Relaxed structures from a DFT study of a free-standing 0.95 nm diameter [100] nanowire of RhAl (Pm-3m); 16 atoms per repeat

They can include metastable forms, forms that only their symmetry keeps from distorting, and reference structures, such as a clean host or a free molecule. Many lattices were held, and may come from another functional.

A wire (8 Al and 8 Rh atoms), relaxed in PBEsol:
16
Lattice="2.9774 0 0 0 19.9 0 0 -9.95 17.2339" pbc="T F F"
Rh 0 4.975 4.416
Al 1.489 3.431 5.653
Al 1.489 6.519 5.653
Rh 0 2.074 7.131
Rh 0 7.876 7.131
Rh 0 4.975 7.171
Al 1.489 0.727 8.617
Al 1.489 3.49 8.617
Al 1.489 6.46 8.617
Al 1.489 9.223 8.617
Rh 0 2.074 10.103
Rh 0 4.975 10.063
Rh 0 7.876 10.103
Al 1.489 3.431 11.581
Al 1.489 6.519 11.581
Rh 0 4.975 12.818

A wire (8 Al and 8 Rh atoms), relaxed in r2SCAN:
16
Lattice="2.9774 0 0 0 19.9 0 0 -9.95 17.2339" pbc="T F F"
Rh 0 4.975 4.395
Al 1.489 3.444 5.656
Al 1.489 6.506 5.655
Rh 0 2.062 7.12
Rh 0 7.887 7.12
Rh 0 4.975 7.171
Al 1.489 0.73 8.617
Al 1.489 3.479 8.617
Al 1.489 6.471 8.617
Al 1.489 9.22 8.617
Rh 0 2.063 10.113
Rh 0 4.975 10.063
Rh 0 7.888 10.114
Al 1.489 3.444 11.578
Al 1.489 6.506 11.578
Rh 0 4.975 12.839
